Relaxed structures from a DFT study of W on Mo's site at the 1/2⟨111⟩ edge dislocation in Mo (Im-3m)

They can include metastable forms and reference structures, such as a clean host or a free molecule. Learned potentials proposed many of the starting structures, and made any amorphous part.

The defect in the dipole's cell (Mo608W), relaxed in PBEsol with the first 430 atoms held:
609
Lattice="39.4671 0 0 0.48 30.9928 -2.5555 0 0 7.6665" pbc="T T T"
Mo 0.737 15.525 -1.279
Mo 19.166 15.548 -1.276
Mo 3.352 15.666 -1.283
Mo 16.553 15.688 -1.271
Mo 5.978 15.79 -1.285
Mo 13.926 15.808 -1.269
Mo 8.623 15.868 -1.281
Mo 11.278 15.875 -1.274
Mo 19.305 20.083 -1.265
Mo 3.249 20.169 -1.292
Mo 16.651 20.191 -1.264
Mo 5.921 20.255 -1.288
Mo 8.605 20.305 -1.281
Mo 11.294 20.31 -1.274
Mo 13.979 20.27 -1.267
Mo 3.116 24.606 -1.279
Mo 16.776 24.633 -1.279
Mo 5.853 24.684 -1.278
Mo 8.585 24.732 -1.278
Mo 11.314 24.739 -1.277
Mo 14.043 24.704 -1.277
Mo 19.711 28.874 -1.284
Mo 2.982 28.958 -1.275
Mo 16.897 29.002 -1.282
Mo 5.782 29.067 -1.276
Mo 8.563 29.141 -1.276
Mo 14.105 29.103 -1.283
Mo 11.332 29.156 -1.281
Mo 7.921 9.15 -0.061
Mo 0.536 0.027 -0.001
Mo 17.433 0.123 -0.001
Mo 3.369 0.162 -0.002
Mo 6.193 0.287 -0.003
Mo 14.602 0.259 -0.001
Mo 8.998 0.365 -0.001
Mo 11.792 0.355 -0.001
Mo 26 4.092 0.002
Mo 28.751 4.053 -0.001
Mo 31.499 4.063 -0.003
Mo 34.255 4.121 -0.004
Mo 23.237 4.174 0.003
Mo 37.024 4.211 -0.005
Mo 0.342 4.321 -0.009
Mo 20.457 4.281 0.006
Mo 3.151 4.448 -0.015
Mo 17.654 4.41 0.012
Mo 6.005 4.602 -0.018
Mo 14.806 4.567 0.015
Mo 11.882 4.737 0
Mo 8.942 4.756 -0.001
Mo 26.061 8.509 -0.007
Mo 28.769 8.474 -0.003
Mo 31.477 8.481 0.001
Mo 34.185 8.527 0.005
Mo 23.36 8.578 -0.009
Mo 36.887 8.604 0.007
Mo 20.668 8.673 -0.008
Mo 39.581 8.703 0.005
Mo 2.783 8.817 0
Mo 17.996 8.785 -0.003
Mo 15.368 8.926 0.015
Mo 5.402 8.957 -0.021
Mo 10.372 9.237 0.008
Mo 28.786 12.909 -0.006
Mo 31.459 12.915 0.003
Mo 26.12 12.958 -0.013
Mo 34.122 12.977 0.009
Mo 23.472 13.054 -0.015
Mo 36.768 13.08 0.011
Mo 20.845 13.179 -0.012
Mo 39.395 13.207 0.009
Mo 2.541 13.349 0.006
Mo 18.233 13.32 -0.008
Mo 5.145 13.5 0.004
Mo 15.631 13.474 -0.004
Mo 7.76 13.626 0.002
Mo 13.021 13.609 -0.001
Mo 10.391 13.67 0
Mo 20.969 17.727 0.007
Mo 39.271 17.75 -0.011
Mo 2.426 17.883 -0.013
Mo 18.353 17.864 0.012
Mo 5.066 17.995 -0.012
Mo 15.719 17.981 0.014
Mo 7.724 18.072 -0.007
Mo 10.396 18.096 0.002
Mo 13.065 18.064 0.01
Mo 2.286 22.367 -0.008
Mo 15.813 22.448 0.007
Mo 18.508 22.36 0.006
Mo 4.986 22.452 -0.007
Mo 7.693 22.509 -0.004
Mo 10.401 22.529 0.001
Mo 13.109 22.507 0.004
Mo 2.124 26.756 0.004
Mo 18.688 26.756 -0.007
Mo 4.898 26.854 0.002
Mo 7.657 26.924 0.001
Mo 10.407 26.95 0
Mo 13.156 26.926 -0.003
Mo 15.914 26.857 -0.004
Mo 21.696 30.924 -0.001
Mo 12.836 9.119 0.058
Mo 4.847 6.682 1.25
Mo 7.726 6.818 1.226
Mo 22.242 2.038 1.281
Mo 36.157 2.006 1.274
Mo 38.969 2.127 1.272
Mo 19.421 2.17 1.283
Mo 2.33 2.26 1.269
Mo 16.58 2.319 1.285
Mo 5.179 2.408 1.269
Mo 8.033 2.543 1.271
Mo 13.721 2.477 1.281
Mo 10.875 2.571 1.279
Mo 25.12 6.316 1.276
Mo 27.85 6.268 1.276
Mo 30.578 6.262 1.276
Mo 33.309 6.298 1.277
Mo 22.385 6.396 1.278
Mo 36.044 6.367 1.277
Mo 19.643 6.496 1.283
Mo 38.785 6.46 1.275
Mo 2.066 6.567 1.267
Mo 16.886 6.612 1.296
Mo 14.068 6.742 1.31
Mo 11.056 6.852 1.3
Mo 27.882 10.699 1.27
Mo 30.571 10.69 1.277
Mo 33.258 10.725 1.284
Mo 22.534 10.842 1.262
Mo 25.2 10.752 1.264
Mo 35.934 10.801 1.29
Mo 38.594 10.906 1.29
Mo 1.764 11.03 1.288
Mo 19.887 10.957 1.265
Mo 17.268 11.093 1.27
Mo 4.369 11.178 1.281
Mo 14.681 11.264 1.281
Mo 6.945 11.353 1.271
Mo 12.107 11.42 1.286
Mo 9.524 11.462 1.274
Mo 22.646 15.356 1.27
Mo 38.463 15.43 1.279
Mo 20.036 15.499 1.276
Mo 1.608 15.573 1.275
Mo 17.425 15.642 1.284
Mo 4.225 15.71 1.271
Mo 6.857 15.822 1.271
Mo 14.804 15.772 1.287
Mo 9.509 15.879 1.276
Mo 12.163 15.86 1.284
Mo 20.184 20.042 1.288
Mo 1.477 20.097 1.264
Mo 4.138 20.201 1.263
Mo 14.872 20.248 1.29
Mo 17.538 20.157 1.291
Mo 6.814 20.276 1.27
Mo 9.502 20.311 1.276
Mo 12.19 20.302 1.284
Mo 4.029 24.635 1.277
Mo 17.689 24.604 1.276
Mo 6.765 24.704 1.276
Mo 9.495 24.739 1.278
Mo 12.223 24.732 1.278
Mo 14.953 24.684 1.278
Mo 1.106 28.876 1.282
Mo 3.917 28.997 1.28
Mo 17.833 28.961 1.272
Mo 6.712 29.097 1.28
Mo 12.255 29.145 1.275
Mo 15.033 29.074 1.272
Mo 9.486 29.154 1.278
Mo 37.95 4.246 2.55
Mo 1.275 4.361 2.545
Mo 4.096 4.495 2.539
Mo 6.971 4.659 2.537
Mo 26.964 8.493 2.55
Mo 21.564 8.639 2.547
Mo 24.26 8.552 2.547
Mo 6.254 9.014 2.521
Mo 8.748 9.203 2.507
Mo 27.007 12.936 2.544
Mo 24.353 13.019 2.54
Mo 21.718 13.135 2.542
Mo 19.102 13.271 2.546
Mo 0.676 17.796 2.544
Mo 3.303 17.923 2.542
Mo 5.95 18.025 2.544
Mo 3.185 22.398 2.547
Mo 5.887 22.475 2.549
Mo 19.617 26.718 2.547
Mo 1.48 0.072 2.554
Mo 18.378 0.075 2.554
Mo 4.312 0.206 2.554
Mo 15.544 0.216 2.554
Mo 7.13 0.321 2.553
Mo 12.727 0.331 2.556
Mo 9.93 0.373 2.554
Mo 24.16 4.143 2.558
Mo 26.917 4.074 2.557
Mo 29.666 4.051 2.554
Mo 32.417 4.078 2.552
Mo 35.176 4.148 2.552
Mo 21.386 4.243 2.561
Mo 18.592 4.365 2.566
Mo 15.761 4.51 2.57
Mo 12.871 4.684 2.567
Mo 9.923 4.78 2.555
Mo 29.671 8.472 2.554
Mo 32.38 8.492 2.558
Mo 35.087 8.55 2.561
Mo 37.787 8.635 2.562
Mo 1.008 8.739 2.56
Mo 18.882 8.746 2.551
Mo 3.665 8.86 2.552
Mo 16.235 8.876 2.562
Mo 13.665 9.045 2.599
Mo 11.18 9.222 2.593
Mo 29.677 12.905 2.552
Mo 32.348 12.93 2.561
Mo 35.006 13.008 2.566
Mo 37.646 13.12 2.566
Mo 0.801 13.253 2.564
Mo 3.409 13.399 2.561
Mo 16.498 13.422 2.551
Mo 6.015 13.547 2.559
Mo 13.892 13.569 2.553
Mo 8.635 13.652 2.557
Mo 11.269 13.661 2.556
Mo 19.227 17.82 2.566
Mo 16.6 17.945 2.569
Mo 13.952 18.041 2.567
Mo 8.614 18.086 2.55
Mo 11.287 18.092 2.56
Mo 19.405 22.326 2.561
Mo 16.712 22.421 2.562
Mo 8.596 22.52 2.553
Mo 11.304 22.526 2.557
Mo 14.012 22.491 2.56
Mo 3.05 26.791 2.558
Mo 16.837 26.826 2.55
Mo 5.819 26.882 2.557
Mo 8.574 26.938 2.556
Mo 11.323 26.948 2.554
Mo 14.074 26.907 2.552
Mo 39.539 30.976 2.555
Mo 23.177 1.997 3.836
Mo 37.092 2.045 3.829
Mo 20.364 2.124 3.837
Mo 0.443 2.17 3.827
Mo 3.277 2.308 3.824
Mo 17.53 2.267 3.84
Mo 14.674 2.425 3.839
Mo 6.132 2.458 3.825
Mo 8.98 2.568 3.826
Mo 11.822 2.555 3.837
Mo 26.031 6.296 3.831
Mo 28.759 6.262 3.831
Mo 31.488 6.269 3.831
Mo 34.22 6.318 3.832
Mo 23.297 6.366 3.832
Mo 36.957 6.397 3.832
Mo 0.233 6.494 3.828
Mo 20.558 6.461 3.835
Mo 2.987 6.605 3.816
Mo 17.809 6.572 3.845
Mo 5.788 6.724 3.801
Mo 8.73 6.847 3.791
Mo 26.093 10.73 3.821
Mo 28.778 10.691 3.827
Mo 31.467 10.697 3.834
Mo 34.152 10.747 3.842
Mo 23.421 10.809 3.817
Mo 36.823 10.834 3.845
Mo 20.767 10.916 3.819
Mo 39.476 10.945 3.845
Mo 18.138 11.045 3.824
Mo 2.636 11.076 3.842
Mo 5.231 11.236 3.833
Mo 15.54 11.203 3.832
Mo 7.805 11.399 3.826
Mo 12.967 11.376 3.841
Mo 10.387 11.468 3.835
Mo 23.518 15.311 3.824
Mo 36.719 15.337 3.837
Mo 20.905 15.451 3.829
Mo 39.334 15.478 3.833
Mo 2.48 15.62 3.828
Mo 18.296 15.595 3.837
Mo 15.679 15.732 3.841
Mo 5.101 15.752 3.825
Mo 7.739 15.848 3.828
Mo 13.045 15.837 3.841
Mo 10.394 15.881 3.835
Mo 2.362 20.134 3.819
Mo 18.423 20.121 3.846
Mo 5.028 20.23 3.821
Mo 15.762 20.221 3.846
Mo 7.709 20.293 3.827
Mo 10.398 20.313 3.834
Mo 13.085 20.288 3.841
Mo 2.202 24.575 3.833
Mo 18.602 24.572 3.83
Mo 4.942 24.661 3.832
Mo 7.675 24.72 3.832
Mo 10.405 24.741 3.833
Mo 13.133 24.72 3.833
Mo 15.864 24.66 3.832
Mo 2.045 28.918 3.836
Mo 18.771 28.919 3.827
Mo 4.851 29.034 3.835
Mo 15.964 29.04 3.828
Mo 7.638 29.122 3.835
Mo 13.179 29.128 3.829
Mo 10.409 29.159 3.832
Mo 15.018 6.695 3.86
Mo 12.106 6.833 3.881
Mo 19.324 0.027 5.11
Mo 2.425 0.117 5.11
Mo 5.254 0.248 5.109
Mo 16.488 0.17 5.109
Mo 8.065 0.348 5.109
Mo 13.663 0.298 5.111
Mo 10.86 0.369 5.109
Mo 25.081 4.116 5.113
Mo 27.834 4.061 5.111
Mo 30.582 4.054 5.108
Mo 33.335 4.097 5.107
Mo 22.313 4.207 5.115
Mo 36.099 4.179 5.106
Mo 19.526 4.322 5.119
Mo 38.878 4.283 5.103
Mo 2.211 4.403 5.099
Mo 5.047 4.546 5.093
Mo 16.71 4.458 5.126
Mo 13.843 4.626 5.127
Mo 7.948 4.712 5.099
Mo 10.895 4.772 5.108
Mo 25.16 8.528 5.103
Mo 27.866 8.482 5.106
Mo 30.574 8.474 5.11
Mo 33.283 8.508 5.114
Mo 22.462 8.607 5.102
Mo 35.988 8.576 5.117
Mo 19.774 8.708 5.104
Mo 38.685 8.668 5.117
Mo 1.898 8.776 5.114
Mo 17.114 8.829 5.112
Mo 4.54 8.907 5.101
Mo 14.512 8.981 5.139
Mo 7.095 9.082 5.061
Mo 9.574 9.234 5.087
Mo 27.895 12.919 5.101
Mo 30.568 12.907 5.111
Mo 25.235 12.986 5.096
Mo 33.236 12.951 5.118
Mo 35.888 13.042 5.121
Mo 22.594 13.093 5.096
Mo 19.972 13.224 5.099
Mo 38.521 13.163 5.121
Mo 1.672 13.3 5.119
Mo 4.277 13.45 5.115
Mo 17.365 13.37 5.104
Mo 14.762 13.523 5.107
Mo 6.886 13.59 5.114
Mo 12.146 13.64 5.111
Mo 9.513 13.667 5.112
Mo 1.55 17.84 5.099
Mo 20.099 17.774 5.12
Mo 17.478 17.906 5.124
Mo 4.184 17.96 5.098
Mo 14.837 18.013 5.123
Mo 6.836 18.051 5.101
Mo 9.504 18.094 5.109
Mo 12.177 18.081 5.118
Mo 4.085 22.426 5.103
Mo 17.611 22.392 5.118
Mo 6.79 22.494 5.105
Mo 9.499 22.527 5.11
Mo 12.207 22.519 5.113
Mo 14.913 22.471 5.117
Mo 3.974 26.824 5.113
Mo 17.761 26.792 5.105
Mo 6.739 26.905 5.112
Mo 9.491 26.947 5.111
Mo 12.239 26.94 5.108
Mo 14.993 26.884 5.107
Mo 20.75 30.972 5.11
Mo 12.011 9.179 5.168
Mo 6.746 6.771 6.35
Mo 21.304 2.08 6.392
Mo 38.03 2.085 6.383
Mo 1.385 2.214 6.382
Mo 18.477 2.218 6.394
Mo 4.227 2.357 6.38
Mo 15.628 2.372 6.396
Mo 7.084 2.505 6.384
Mo 12.77 2.521 6.391
Mo 9.927 2.575 6.386
Mo 24.209 6.34 6.387
Mo 26.94 6.28 6.386
Mo 29.668 6.26 6.387
Mo 32.398 6.281 6.387
Mo 35.132 6.341 6.387
Mo 21.472 6.427 6.389
Mo 37.871 6.428 6.387
Mo 1.149 6.53 6.381
Mo 18.727 6.533 6.397
Mo 3.913 6.644 6.367
Mo 15.956 6.653 6.412
Mo 13.098 6.794 6.433
Mo 9.837 6.851 6.375
Mo 26.987 10.712 6.378
Mo 29.674 10.688 6.385
Mo 32.363 10.709 6.392
Mo 24.31 10.779 6.374
Mo 35.044 10.772 6.399
Mo 21.649 10.878 6.373
Mo 37.71 10.868 6.401
Mo 0.888 10.987 6.401
Mo 19.011 11 6.377
Mo 3.505 11.125 6.396
Mo 16.403 11.146 6.383
Mo 6.089 11.297 6.385
Mo 13.826 11.325 6.396
Mo 8.665 11.438 6.381
Mo 11.248 11.452 6.396
Mo 21.775 15.403 6.383
Mo 37.592 15.383 6.391
Mo 29.684 19.531 -1.281
Mo 27.103 19.622 -1.289
Mo 32.266 19.603 -1.271
Mo 24.53 19.793 -1.278
Mo 34.838 19.769 -1.281
Mo 37.435 19.927 -1.289
Mo 21.933 19.953 -1.27
Mo 0.595 20.058 -1.292
Mo 27.984 24.166 -1.327
Mo 25.061 24.303 -1.307
Mo 22.267 24.426 -1.293
Mo 37.086 24.397 -1.264
Mo 19.516 24.538 -1.282
Mo 39.84 24.508 -1.275
Mo 28.253 28.448 -1.282
Mo 31.095 28.437 -1.273
Mo 33.944 28.546 -1.273
Mo 25.403 28.572 -1.284
Mo 22.546 28.73 -1.286
Mo 36.799 28.696 -1.271
Mo 39.632 28.833 -1.273
Mo 31.342 24.157 -1.241
Mo 34.284 24.279 -1.248
Mo 28.802 17.338 -0.002
Mo 31.436 17.349 -0.004
Mo 26.178 17.428 0
Mo 34.056 17.456 -0.006
Mo 23.573 17.575 0.003
Mo 36.662 17.604 -0.007
Mo 28.886 21.777 -0.038
Mo 31.319 21.8 0.048
Mo 26.402 21.949 -0.049
Mo 33.814 21.99 0.033
Mo 23.836 22.122 -0.01
Mo 36.406 22.143 0.002
Mo 21.19 22.253 0.003
Mo 39.064 22.263 -0.006
Mo 30.156 26.227 -0.002
Mo 27.211 26.312 -0.013
Mo 33.105 26.346 0.016
Mo 24.317 26.486 -0.016
Mo 35.979 26.509 0.014
Mo 21.484 26.634 -0.012
Mo 38.8 26.641 0.008
Mo 30.145 30.63 -0.001
Mo 27.348 30.669 -0.002
Mo 32.945 30.683 0
Mo 24.531 30.782 -0.001
Mo 35.764 30.798 0
Mo 38.595 30.931 -0.001
Mo 26.014 24.254 1.241
Mo 30.588 1.849 1.276
Mo 25.041 1.926 1.281
Mo 27.819 1.855 1.279
Mo 33.363 1.906 1.274
Mo 27.909 15.139 1.27
Mo 30.564 15.122 1.277
Mo 25.267 15.226 1.267
Mo 33.215 15.18 1.283
Mo 35.846 15.293 1.283
Mo 30.545 19.538 1.28
Mo 27.961 19.576 1.266
Mo 25.389 19.731 1.272
Mo 33.124 19.652 1.283
Mo 35.701 19.825 1.272
Mo 22.802 19.904 1.283
Mo 38.307 19.973 1.265
Mo 29.053 24.153 1.269
Mo 32.347 24.186 1.329
Mo 35.227 24.32 1.303
Mo 23.19 24.386 1.257
Mo 38.006 24.435 1.286
Mo 1.288 24.542 1.278
Mo 20.431 24.503 1.271
Mo 29.202 28.432 1.275
Mo 26.357 28.52 1.273
Mo 32.045 28.465 1.28
Mo 34.897 28.596 1.284
Mo 23.497 28.678 1.269
Mo 37.746 28.743 1.284
Mo 20.654 28.828 1.27
Mo 34.926 17.504 2.549
Mo 37.53 17.654 2.547
Mo 29.691 21.756 2.546
Mo 27.229 21.875 2.493
Mo 24.702 22.072 2.536
Mo 0.491 22.299 2.548
Mo 25.273 26.429 2.538
Mo 22.423 26.588 2.541
Mo 29.68 17.329 2.553
Mo 27.05 17.389 2.554
Mo 32.312 17.376 2.551
Mo 24.44 17.524 2.557
Mo 21.838 17.678 2.561
Mo 32.144 21.856 2.617
Mo 34.666 22.046 2.574
Mo 22.076 22.213 2.556
Mo 37.287 22.186 2.554
Mo 28.202 26.261 2.555
Mo 31.141 26.255 2.552
Mo 34.072 26.403 2.57
Mo 36.924 26.555 2.568
Mo 39.732 26.681 2.562
Mo 28.282 30.646 2.554
Mo 31.077 30.638 2.554
Mo 25.472 30.739 2.554
Mo 33.883 30.717 2.556
Mo 36.707 30.841 2.555
Mo 22.642 30.875 2.555
Mo 28.742 1.845 3.834
Mo 25.969 1.896 3.836
Mo 31.511 1.861 3.83
Mo 34.292 1.936 3.83
Mo 28.794 15.124 3.828
Mo 31.449 15.134 3.835
Mo 26.145 15.191 3.823
Mo 34.094 15.213 3.839
Mo 28.821 19.544 3.825
Mo 31.406 19.562 3.838
Mo 26.244 19.671 3.824
Mo 33.98 19.708 3.835
Mo 23.668 19.851 3.836
Mo 36.565 19.879 3.825
Mo 21.06 19.998 3.843
Mo 39.184 20.016 3.82
W 30.265 24.146 3.844
Mo 26.989 24.206 3.786
Mo 24.122 24.346 3.808
Mo 21.347 24.465 3.823
Mo 38.924 24.473 3.838
Mo 30.149 28.431 3.835
Mo 27.306 28.478 3.829
Mo 32.993 28.501 3.837
Mo 24.45 28.625 3.825
Mo 35.849 28.646 3.84
Mo 21.599 28.78 3.825
Mo 38.69 28.789 3.839
Mo 33.326 24.235 3.87
Mo 36.16 24.359 3.853
Mo 30.558 17.333 5.108
Mo 27.925 17.358 5.109
Mo 33.185 17.413 5.106
Mo 25.309 17.475 5.112
Mo 22.706 17.627 5.115
Mo 35.794 17.554 5.105
Mo 38.4 17.703 5.101
Mo 28.056 21.82 5.051
Mo 30.49 21.76 5.138
Mo 25.557 22.016 5.079
Mo 35.53 22.097 5.12
Mo 22.958 22.17 5.107
Mo 38.173 22.226 5.106
Mo 1.388 22.334 5.103
Mo 20.299 22.291 5.115
Mo 29.185 26.231 5.113
Mo 32.129 26.293 5.121
Mo 26.237 26.37 5.094
Mo 23.367 26.539 5.095
Mo 35.029 26.458 5.126
Mo 37.864 26.599 5.121
Mo 1.196 26.72 5.116
Mo 20.549 26.677 5.1
Mo 29.214 30.633 5.111
Mo 26.411 30.701 5.109
Mo 32.01 30.656 5.111
Mo 23.587 30.828 5.11
Mo 34.822 30.756 5.111
Mo 37.651 30.886 5.111
Mo 32.972 21.924 5.159
Mo 29.665 1.842 6.388
Mo 26.895 1.873 6.391
Mo 32.436 1.881 6.385
Mo 24.11 1.959 6.392
Mo 35.224 1.969 6.385
Mo 29.678 15.119 6.385
Mo 27.026 15.162 6.379
Mo 32.333 15.154 6.392
Mo 24.392 15.266 6.379
Mo 34.971 15.251 6.395
